Relaxed structures from a DFT study of an N vacancy near the interface of Si2N2O on Si(001)

They can include metastable forms and reference structures, such as a clean host or a free molecule. Learned potentials proposed many of the starting structures, and made any amorphous part.

A reaction's end (H9N49O25Si161, charge +2), relaxed in r2SCAN:
244
Lattice="11.5491 0 0 0 11.5491 0 -0.0578 0.2343 28.0609" pbc="T T T"
N 11.324 0.221 0.142
O 7.356 7.541 0.111
N 3.488 3.322 0.341
Si 9.507 3.892 0.743
Si 6.537 11.47 0.684
Si 1.372 0.317 0.895
Si 5.09 3.698 0.903
Si 5.888 7.662 0.89
Si 1.352 7.777 0.919
Si 9.705 0.082 0.981
Si 10.467 7.804 0.994
Si 2.07 4.017 1.141
Si 5.815 1.815 2.093
Si 9.619 5.865 2.082
Si 5.96 9.657 2.132
Si 1.89 9.808 2.053
Si 5.581 5.713 2.17
Si 9.534 2.044 2.255
Si 9.756 9.669 2.259
Si 1.664 2.078 2.407
Si 1.917 5.981 2.36
Si 7.638 5.816 3.441
Si 3.888 9.766 3.392
Si 3.804 1.923 3.477
Si 7.623 1.993 3.584
Si 11.471 5.779 3.599
Si 7.79 9.625 3.586
Si 0.087 9.749 3.628
Si 11.361 2.04 3.749
Si 3.824 5.933 3.682
Si 7.694 0.043 4.914
Si 3.821 0.058 4.888
Si 3.826 3.888 4.865
Si 7.665 3.942 4.892
Si 7.678 7.704 4.914
Si 11.529 7.766 4.922
Si 3.86 7.897 4.916
Si 11.508 0.078 5.02
Si 11.47 3.951 5.048
Si 5.737 3.944 6.245
Si 1.921 0.083 6.3
Si 5.751 0.072 6.255
Si 9.572 0.057 6.338
Si 1.921 3.904 6.271
Si 9.535 3.943 6.335
Si 1.918 7.79 6.276
Si 5.763 7.808 6.299
Si 9.598 7.752 6.299
Si 5.755 2.02 7.608
Si 1.927 5.834 7.618
Si 5.728 5.848 7.636
Si 1.913 2.008 7.656
Si 9.575 2.005 7.668
Si 9.579 5.846 7.691
Si 1.893 9.708 7.656
Si 5.755 9.734 7.658
Si 9.568 9.684 7.681
Si 3.841 2.035 8.992
Si 7.65 2.018 9.012
Si 11.52 2.013 9.001
Si -0.004 5.813 8.991
Si 3.815 5.827 9.013
Si 7.642 5.843 9.027
Si 3.825 9.726 9.016
Si 7.649 9.733 9.048
Si 11.52 9.705 9.016
Si -0.014 7.744 10.325
Si 3.815 7.767 10.326
Si 3.832 0.138 10.362
Si 7.653 0.129 10.403
Si 11.521 0.104 10.367
Si -0.02 3.91 10.406
Si 3.811 3.915 10.415
Si 7.656 3.912 10.411
Si 7.633 7.779 10.353
Si 9.593 7.763 11.643
Si 9.6 0.121 11.732
Si 1.909 0.175 11.718
Si 5.71 7.734 11.701
Si 1.905 7.779 11.684
Si 5.723 0.139 11.768
Si 1.886 3.913 11.811
Si 5.731 3.891 11.787
Si 9.596 3.906 11.775
Si 9.559 5.889 13.05
Si 5.687 9.685 12.976
Si 9.598 9.685 12.975
Si 1.896 9.757 12.955
Si 5.745 5.825 13.107
Si 1.91 5.894 13.098
Si 9.635 1.988 13.193
Si 1.879 2.008 13.252
Si 5.721 2.022 13.25
Si 7.629 9.569 14.236
Si 3.774 9.692 14.331
Si -0.008 9.851 14.286
Si 11.481 6.02 14.366
Si 3.842 5.819 14.484
Si 7.67 5.808 14.47
Si 7.713 1.949 14.557
Si 3.785 1.999 14.686
Si 11.51 2.052 14.685
Si 3.8 7.801 15.721
Si -0.016 8.014 15.66
Si 7.588 11.38 15.654
Si -0.015 4.213 15.81
Si 7.588 7.77 15.758
Si 7.834 3.926 15.901
Si 3.773 11.455 15.88
Si 3.788 4.02 16.049
Si 11.419 11.517 15.957
Si 9.566 8.229 16.902
Si 5.76 10.685 16.977
Si 1.875 7.871 17.051
Si 5.644 8.193 17.108
Si 5.88 3.76 17.172
Si 1.836 11.113 17.23
Si 9.339 11.129 17.162
Si 9.762 4.435 17.328
Si 1.778 4.659 17.273
O 9.203 1.022 17.985
N 1.737 6.303 18.012
N 1.979 9.451 17.964
N 9.13 9.602 18.073
N 6.011 2.284 18.232
H 10.094 3.355 18.283
O 1.41 3.525 18.444
Si 9.835 6.606 18.462
O 5.351 7.355 18.542
N 2.047 0.72 18.569
N 6.266 4.752 18.608
Si 5.946 0.602 18.739
H 3.878 2.437 18.844
N 8.342 7.155 19.16
Si 1.67 2.235 19.362
Si 3.543 0.393 19.527
Si 8.76 1.48 19.452
Si 6.63 3.326 19.473
Si 5.531 6.025 19.455
Si 8.401 8.85 19.494
N 11.125 7.142 19.598
Si 1.183 6.563 19.654
Si 1.866 9.452 19.668
N 3.427 2.303 19.766
N 7.339 0.56 19.863
N 8.221 3.057 19.942
H 8.03 6.667 19.992
N 4.128 5.252 20.117
O 6.923 9.376 20.063
O 0.321 9.727 20.132
O 10.05 1.146 20.394
N 2.245 7.887 20.351
N 2.864 10.645 20.499
Si 4.168 3.583 20.729
Si 11.007 8.461 20.711
O 5.726 3.174 20.846
N 1.319 5.319 20.788
N 0.827 2.446 20.9
O 6.402 6.329 20.878
N 9.384 8.856 20.928
Si 2.942 5.507 21.321
Si 6.047 9.521 21.436
Si 10.835 2.007 21.531
Si 7.428 0.392 21.561
N 4.828 8.35 21.631
Si 8.447 3.283 21.662
O 10.07 3.454 21.731
Si 1.302 3.886 21.781
N 3.025 3.872 21.891
Si 3.121 8.079 21.88
N 5.947 11.137 21.951
H 7.769 4.474 22.148
Si 5.928 7.137 22.203
O 0.069 8.175 22.191
Si 2.522 10.822 22.178
N 8.633 11 22.302
Si 8.839 9.35 22.443
N 8.012 1.793 22.468
N 3.005 6.558 22.636
N 7.128 8.578 22.599
O 3.606 0.297 22.71
O 1.124 11.438 22.674
N 2.671 9.319 22.936
N 10.743 1.352 23.143
Si 5.113 0.358 23.244
Si 9.108 0.726 23.392
N 5.177 2.064 23.392
N 0.768 4.228 23.428
N 5.389 6.196 23.535
H 6.052 2.538 23.579
H 6.838 8.831 23.552
Si 11.156 8.068 23.739
Si 0.811 1.021 23.822
N 2.17 2.093 23.944
O 7.923 6.177 23.889
N 10.535 6.517 23.945
N 9.785 9.149 23.88
Si 3.745 5.908 24.085
Si 3.842 2.568 24.325
Si 11.308 5.102 24.428
N 3.449 4.264 24.476
Si 2.239 9.385 24.602
Si 1.838 3.626 24.679
Si 6.549 5.89 24.703
Si 9.209 5.969 24.834
N 0.944 8.222 24.813
N 5.396 11.332 24.807
H 1.842 10.735 24.872
N 8.507 11.559 24.875
N 9.849 4.371 25.013
H 5.152 10.394 25.104
O 6.67 4.384 25.227
Si 9.193 10.033 25.264
O 0.521 0.633 25.371
N 3.242 6.76 25.475
O 3.487 9.285 25.693
O 6.401 7.043 25.838
N 0.691 5.528 25.857
Si 1.533 6.987 25.892
N 4.102 2.026 25.973
O 8.036 9.145 25.995
Si 5.399 0.931 26.098
N 6.843 1.906 26.152
N 9.788 1.732 26.282
N 1.587 3.193 26.338
O 8.9 6.674 26.263
O 10.377 10.473 26.284
Si 8.255 0.96 26.372
Si 9.749 3.429 26.448
Si 10.971 0.464 26.522
Si 6.886 3.561 26.64
Si 7.681 7.697 26.622
Si 3.556 7.969 26.678
Si 2.917 2.408 27.155
Si 0.792 4.41 27.261
N 8.366 3.837 27.398
N 1.982 7.715 27.391
O 5.75 4.215 27.535
O 5.438 11.599 27.466
H 10.006 8.199 27.642
N 10.777 3.993 27.682
O 4.721 8.088 27.746
O 2.397 0.98 27.782
N 8.143 0.264 27.994

A reaction's end (H9N49O25Si161, charge +2), relaxed in HSE06:
244
Lattice="11.5491 0 0 0 11.5491 0 -0.0578 0.2343 28.0609" pbc="T T T"
N 11.324 0.209 0.146
O 7.34 7.541 0.111
N 3.5 3.303 0.347
Si 6.541 11.48 0.678
Si 9.52 3.883 0.758
Si 1.372 0.31 0.894
Si 5.094 3.687 0.919
Si 5.873 7.657 0.883
Si 1.356 7.764 0.919
Si 9.707 0.081 0.98
Si 10.471 7.797 1.011
Si 2.086 4 1.144
Si 5.821 1.81 2.109
Si 9.624 5.858 2.095
Si 5.954 9.659 2.121
Si 1.886 9.8 2.053
Si 5.579 5.711 2.176
Si 9.541 2.037 2.266
Si 9.756 9.669 2.263
Si 1.671 2.068 2.41
Si 1.922 5.97 2.36
Si 7.638 5.815 3.445
Si 3.887 9.767 3.388
Si 3.808 1.918 3.481
Si 7.63 1.992 3.594
Si 11.477 5.775 3.603
Si 7.785 9.624 3.58
Si 0.087 9.748 3.629
Si 3.825 5.932 3.687
Si 11.369 2.039 3.755
Si 3.824 0.055 4.889
Si 3.829 3.885 4.864
Si 7.668 3.943 4.896
Si 7.678 7.705 4.913
Si 11.531 7.765 4.921
Si 3.861 7.901 4.914
Si 7.697 11.588 4.915
Si 11.512 0.077 5.022
Si 11.476 3.951 5.054
Si 5.738 3.945 6.245
Si 1.925 0.085 6.301
Si 5.754 0.072 6.254
Si 9.575 0.058 6.337
Si 1.927 3.906 6.274
Si 9.538 3.947 6.338
Si 1.921 7.794 6.274
Si 5.764 7.811 6.296
Si 9.599 7.755 6.296
Si 5.756 2.021 7.606
Si 1.932 5.84 7.617
Si 5.728 5.851 7.632
Si 1.917 2.01 7.656
Si 9.576 2.007 7.667
Si 9.58 5.852 7.692
Si 1.897 9.711 7.653
Si 5.757 9.736 7.656
Si 9.571 9.686 7.679
Si 3.845 2.04 8.991
Si 7.65 2.023 9.009
Si 11.523 2.018 8.998
Si 0.001 5.82 8.988
Si 3.819 5.834 9.013
Si 7.64 5.85 9.024
Si 3.827 9.733 9.013
Si 7.651 9.738 9.046
Si 11.525 9.711 9.011
Si -0.005 7.753 10.319
Si 3.821 7.777 10.324
Si 3.835 0.143 10.36
Si 7.653 0.135 10.4
Si 11.524 0.109 10.362
Si -0.016 3.916 10.399
Si 3.813 3.921 10.412
Si 7.654 3.919 10.407
Si 7.631 7.786 10.35
Si 9.597 7.767 11.627
Si 9.602 0.127 11.723
Si 1.912 0.182 11.714
Si 1.913 7.784 11.682
Si 5.712 7.757 11.706
Si 5.724 0.15 11.768
Si 1.889 3.92 11.807
Si 5.73 3.904 11.785
Si 9.598 3.914 11.763
Si 1.903 9.764 12.948
Si 9.576 5.898 13.034
Si 5.682 9.708 12.994
Si 9.595 9.686 12.958
Si 5.742 5.845 13.098
Si 1.916 5.899 13.097
Si 1.881 2.015 13.246
Si 5.717 2.033 13.247
Si 9.642 1.997 13.176
Si 7.637 9.581 14.239
Si -0.012 9.839 14.257
Si 7.681 5.835 14.434
Si 11.489 6.019 14.368
Si 3.763 9.72 14.352
Si 7.719 1.971 14.536
Si 3.845 5.828 14.484
Si 3.783 2.018 14.688
Si 11.51 2.061 14.672
Si 3.779 7.815 15.721
Si 7.602 7.777 15.75
Si -0.016 8.019 15.652
Si 7.609 11.407 15.654
Si 0.011 4.213 15.818
Si 7.86 3.962 15.854
Si 3.728 11.488 15.912
Si 11.404 11.508 15.904
Si 3.802 4.032 16.053
Si 9.571 8.243 16.904
Si 5.734 10.645 16.897
Si 5.926 3.78 17.129
Si 1.858 7.884 17.067
Si 5.646 8.143 17.088
Si 9.368 11.138 17.169
Si 9.762 4.457 17.297
Si 1.801 4.67 17.295
Si 1.753 11.123 17.259
O 9.303 1.035 18.006
N 1.723 6.32 18.013
N 1.927 9.464 17.978
N 6.189 2.271 18.122
N 9.131 9.611 18.067
H 10.049 3.377 18.264
Si 6.345 0.63 18.485
O 1.445 3.559 18.474
Si 9.824 6.608 18.454
O 5.343 7.303 18.506
N 1.797 0.704 18.61
N 6.284 4.727 18.586
N 8.322 7.16 19.126
H 4.587 11.612 19.069
Si 1.639 2.271 19.412
Si 6.646 3.304 19.445
Si 5.495 5.969 19.429
Si 8.857 1.528 19.467
Si 8.39 8.848 19.483
Si 3.228 0.448 19.585
N 11.099 7.097 19.609
Si 1.175 6.556 19.664
Si 1.795 9.446 19.686
N 7.455 0.544 19.811
N 3.306 2.111 19.918
H 7.975 6.668 19.941
N 8.231 3.068 19.959
N 4.106 5.154 20.03
O 6.911 9.389 20.034
O 0.245 9.686 20.128
N 2.213 7.889 20.342
O 10.085 1.189 20.451
N 2.751 10.638 20.541
Si 4.094 3.431 20.642
O 5.681 3.076 20.745
Si 10.966 8.413 20.72
N 1.344 5.33 20.798
N 0.754 2.532 20.93
O 6.334 6.325 20.857
N 9.346 8.822 20.93
Si 2.989 5.465 21.278
Si 6.035 9.531 21.408
Si 7.443 0.379 21.525
Si 10.809 2.085 21.6
N 4.804 8.38 21.616
Si 8.391 3.28 21.685
O 9.995 3.498 21.82
Si 1.321 3.911 21.806
N 3.045 3.863 21.879
Si 3.098 8.07 21.858
N 5.94 11.162 21.892
H 7.637 4.432 22.155
Si 5.885 7.145 22.184
O 0.025 8.136 22.198
Si 2.472 10.792 22.224
N 8.628 10.988 22.297
Si 8.815 9.334 22.443
N 7.99 1.767 22.453
N 3.063 6.537 22.581
N 7.099 8.584 22.578
O 1.093 11.446 22.711
O 3.595 11.736 22.814
N 2.604 9.269 22.937
Si 5.122 0.342 23.235
N 10.72 1.378 23.182
Si 9.095 0.717 23.39
N 5.151 2.045 23.363
N 0.775 4.251 23.446
H 6.021 2.54 23.501
N 5.395 6.211 23.538
H 6.795 8.838 23.524
Si 0.794 1.038 23.842
Si 11.13 8.051 23.751
N 2.154 2.107 23.941
O 7.929 6.17 23.894
N 9.761 9.137 23.879
N 10.523 6.504 23.98
Si 3.749 5.901 24.06
Si 3.828 2.557 24.304
N 3.456 4.26 24.468
Si 11.303 5.096 24.453
Si 2.21 9.352 24.608
Si 1.845 3.641 24.69
Si 6.553 5.911 24.706
N 0.914 8.198 24.827
N 5.455 11.332 24.798
Si 9.198 5.952 24.858
H 1.789 10.695 24.873
N 8.511 11.561 24.878
N 9.85 4.364 25.041
H 5.161 10.412 25.104
O 6.677 4.417 25.259
Si 9.191 10.034 25.264
O 0.532 0.637 25.39
N 3.225 6.762 25.445
O 3.47 9.279 25.689
O 6.4 7.077 25.823
N 0.696 5.506 25.875
Si 1.525 6.97 25.892
N 4.101 2.013 25.954
O 8.05 9.15 26.015
Si 5.419 0.943 26.078
N 6.858 1.921 26.146
N 9.794 1.725 26.294
N 1.603 3.189 26.344
O 8.879 6.664 26.279
O 10.379 10.472 26.275
Si 8.261 0.963 26.375
Si 10.971 0.457 26.527
Si 9.758 3.418 26.469
Si 7.676 7.704 26.625
Si 6.901 3.569 26.652
Si 3.546 7.959 26.663
Si 2.929 2.396 27.151
Si 0.802 4.391 27.272
N 8.379 3.827 27.419
N 1.982 7.695 27.388
O 5.45 11.626 27.458
O 5.768 4.201 27.562
N 10.789 3.974 27.701
O 4.705 8.066 27.739
H 10.003 8.18 27.66
O 2.398 0.977 27.787
N 8.146 0.271 27.997

A reaction's end (H9N49O25Si161, charge +2), relaxed in HSE06:
244
Lattice="11.5491 0 0 0 11.5491 0 -0.0578 0.2343 28.0609" pbc="T T T"
N 11.33 0.218 0.136
O 7.337 7.564 0.102
N 3.498 3.309 0.342
Si 6.549 11.491 0.71
Si 9.529 3.894 0.764
Si 1.374 0.314 0.894
Si 5.09 3.695 0.921
Si 5.869 7.676 0.879
Si 1.355 7.776 0.913
Si 9.718 0.087 0.983
Si 10.47 7.805 1.008
Si 2.083 4.009 1.141
Si 5.825 1.824 2.12
Si 9.625 5.868 2.097
Si 5.958 9.664 2.136
Si 1.888 9.806 2.055
Si 5.576 5.724 2.17
Si 9.549 2.043 2.266
Si 9.76 9.675 2.265
Si 1.672 2.074 2.407
Si 1.922 5.979 2.354
Si 7.635 5.823 3.442
Si 3.886 9.771 3.394
Si 3.808 1.923 3.485
Si 7.637 2 3.598
Si 11.479 5.781 3.602
Si 7.791 9.627 3.587
Si 0.09 9.751 3.632
Si 3.823 5.939 3.684
Si 11.374 2.042 3.757
Si 7.698 0.044 4.918
Si 3.822 0.06 4.894
Si 3.829 3.892 4.865
Si 7.669 3.951 4.897
Si 7.679 7.707 4.916
Si 11.533 7.767 4.924
Si 3.86 7.903 4.918
Si 11.514 0.079 5.024
Si 11.478 3.955 5.052
Si 5.738 3.947 6.246
Si 1.924 0.085 6.305
Si 5.754 0.074 6.257
Si 9.576 0.059 6.338
Si 1.927 3.907 6.274
Si 9.54 3.949 6.336
Si 1.92 7.794 6.278
Si 5.764 7.811 6.299
Si 9.601 7.755 6.298
Si 5.755 2.022 7.607
Si 1.93 5.838 7.618
Si 5.728 5.851 7.634
Si 1.915 2.011 7.657
Si 9.576 2.009 7.665
Si 9.581 5.85 7.691
Si 1.895 9.71 7.657
Si 5.756 9.735 7.659
Si 9.57 9.686 7.679
Si 3.843 2.038 8.992
Si 7.651 2.02 9.009
Si 11.52 2.017 8.999
Si -0.002 5.816 8.989
Si 3.817 5.83 9.012
Si 7.643 5.845 9.024
Si 3.825 9.73 9.016
Si 7.652 9.735 9.047
Si 11.521 9.708 9.015
Si -0.013 7.746 10.319
Si 3.815 7.771 10.324
Si 7.634 7.78 10.349
Si 3.832 0.141 10.36
Si 7.653 0.132 10.4
Si 11.519 0.106 10.363
Si -0.021 3.913 10.403
Si 3.811 3.918 10.413
Si 7.656 3.915 10.407
Si 9.595 7.761 11.637
Si 9.6 0.123 11.728
Si 1.906 0.177 11.712
Si 5.711 7.742 11.695
Si 1.903 7.778 11.68
Si 5.723 0.145 11.765
Si 1.885 3.914 11.806
Si 5.73 3.896 11.782
Si 9.595 3.908 11.771
Si 1.893 9.757 12.945
Si 9.566 5.89 13.048
Si 5.683 9.691 12.973
Si 9.594 9.683 12.965
Si 5.744 5.834 13.096
Si 1.91 5.893 13.094
Si 1.875 2.009 13.245
Si 5.716 2.028 13.244
Si 9.635 1.991 13.186
Si 7.628 9.58 14.229
Si 3.767 9.695 14.324
Si -0.014 9.846 14.27
Si 11.486 6.009 14.373
Si 7.711 1.961 14.547
Si 3.843 5.817 14.473
Si 7.669 5.822 14.453
Si 3.78 2.002 14.677
Si 11.507 2.052 14.68
Si -0.017 8.014 15.65
Si 7.58 11.391 15.645
Si 3.788 7.801 15.707
Si 7.579 7.781 15.748
Si -0.003 4.203 15.828
Si 7.826 3.946 15.881
Si 3.754 11.457 15.87
Si 11.415 11.51 15.935
Si 3.786 4.021 16.034
Si 9.56 8.238 16.886
Si 1.868 7.87 17.048
Si 5.746 10.685 16.954
Si 5.631 8.189 17.095
Si 9.339 11.143 17.144
Si 5.875 3.753 17.151
Si 1.818 11.114 17.228
Si 9.749 4.452 17.31
Si 1.799 4.644 17.293
O 9.214 1.021 17.994
N 1.733 6.305 18.004
N 1.973 9.45 17.953
N 9.139 9.614 18.052
N 6.062 2.287 18.18
H 10.043 3.38 18.287
O 1.473 3.527 18.475
Si 9.838 6.622 18.452
O 5.343 7.343 18.526
N 1.991 0.701 18.558
N 6.256 4.747 18.581
Si 5.904 0.634 18.692
N 8.354 7.177 19.161
Si 8.73 1.51 19.432
Si 1.706 2.226 19.4
Si 5.481 5.991 19.419
Si 3.508 0.503 19.492
Si 6.588 3.322 19.454
Si 8.431 8.867 19.468
Si 1.186 6.574 19.642
N 11.13 7.168 19.58
Si 1.9 9.475 19.657
N 7.306 0.575 19.848
N 8.183 3.072 19.947
N 3.338 2.146 19.958
H 7.999 6.682 19.969
O 6.939 9.39 20.048
N 4.09 5.2 20.06
O 0.361 9.742 20.155
N 2.255 7.894 20.329
O 9.97 1.164 20.435
N 2.915 10.663 20.485
Si 4.087 3.481 20.662
Si 11.027 8.479 20.695
O 5.675 3.147 20.808
N 1.31 5.348 20.794
N 0.742 2.499 20.892
O 6.35 6.312 20.855
N 9.406 8.917 20.908
H 5.249 11.522 21.153
Si 2.949 5.487 21.29
Si 6.087 9.434 21.411
Si 7.471 0.438 21.524
Si 10.785 2.048 21.537
N 4.826 8.351 21.64
Si 8.392 3.298 21.659
O 10.001 3.478 21.777
Si 1.287 3.901 21.77
N 3.009 3.885 21.885
Si 3.102 8.072 21.853
N 5.891 11.167 21.881
Si 2.511 10.816 22.149
H 7.677 4.464 22.153
Si 5.884 7.088 22.19
O 0.043 8.155 22.184
N 8.539 10.993 22.349
Si 8.849 9.354 22.432
N 7.983 1.799 22.478
N 3.045 6.552 22.602
N 7.134 8.571 22.583
O 1.136 11.481 22.637
O 3.623 11.733 22.825
N 2.617 9.301 22.898
N 10.715 1.346 23.135
Si 5.1 0.356 23.355
Si 9.087 0.738 23.408
N 5.165 2.045 23.404
N 0.753 4.235 23.431
N 5.39 6.182 23.546
H 6.848 8.796 23.541
H 6.037 2.534 23.558
Si 11.146 8.062 23.733
Si 0.798 1.033 23.8
N 2.16 2.101 23.939
O 7.923 6.178 23.896
N 9.787 9.166 23.867
N 10.523 6.521 23.97
Si 3.738 5.903 24.069
Si 3.819 2.572 24.322
Si 11.301 5.105 24.438
N 3.441 4.264 24.475
Si 2.217 9.37 24.571
Si 1.826 3.637 24.675
Si 6.553 5.903 24.716
N 0.934 8.207 24.802
H 1.793 10.713 24.838
Si 9.2 5.967 24.853
N 5.481 11.306 24.861
N 8.514 11.577 24.894
N 9.848 4.379 25.036
H 5.13 10.405 25.172
O 0.511 0.633 25.348
O 6.686 4.41 25.263
Si 9.199 10.046 25.262
N 3.235 6.769 25.453
O 3.476 9.29 25.655
O 6.397 7.077 25.823
N 0.704 5.516 25.856
Si 1.532 6.983 25.883
N 4.1 2.012 25.962
O 8.05 9.149 25.985
Si 5.424 0.958 26.128
N 6.86 1.926 26.163
N 9.799 1.741 26.292
N 1.593 3.189 26.335
O 8.88 6.674 26.275
O 10.381 10.479 26.278
Si 8.269 0.973 26.394
Si 10.977 0.468 26.516
Si 9.76 3.436 26.468
Si 7.675 7.713 26.62
Si 6.906 3.576 26.666
Si 3.546 7.982 26.655
Si 2.918 2.403 27.154
Si 0.806 4.404 27.262
N 8.384 3.837 27.425
N 1.979 7.722 27.376
O 5.442 11.641 27.497
O 5.765 4.209 27.562
N 10.792 3.999 27.695
O 4.706 8.104 27.729
H 9.999 8.19 27.658
O 2.395 0.979 27.779
N 8.15 0.279 28.008
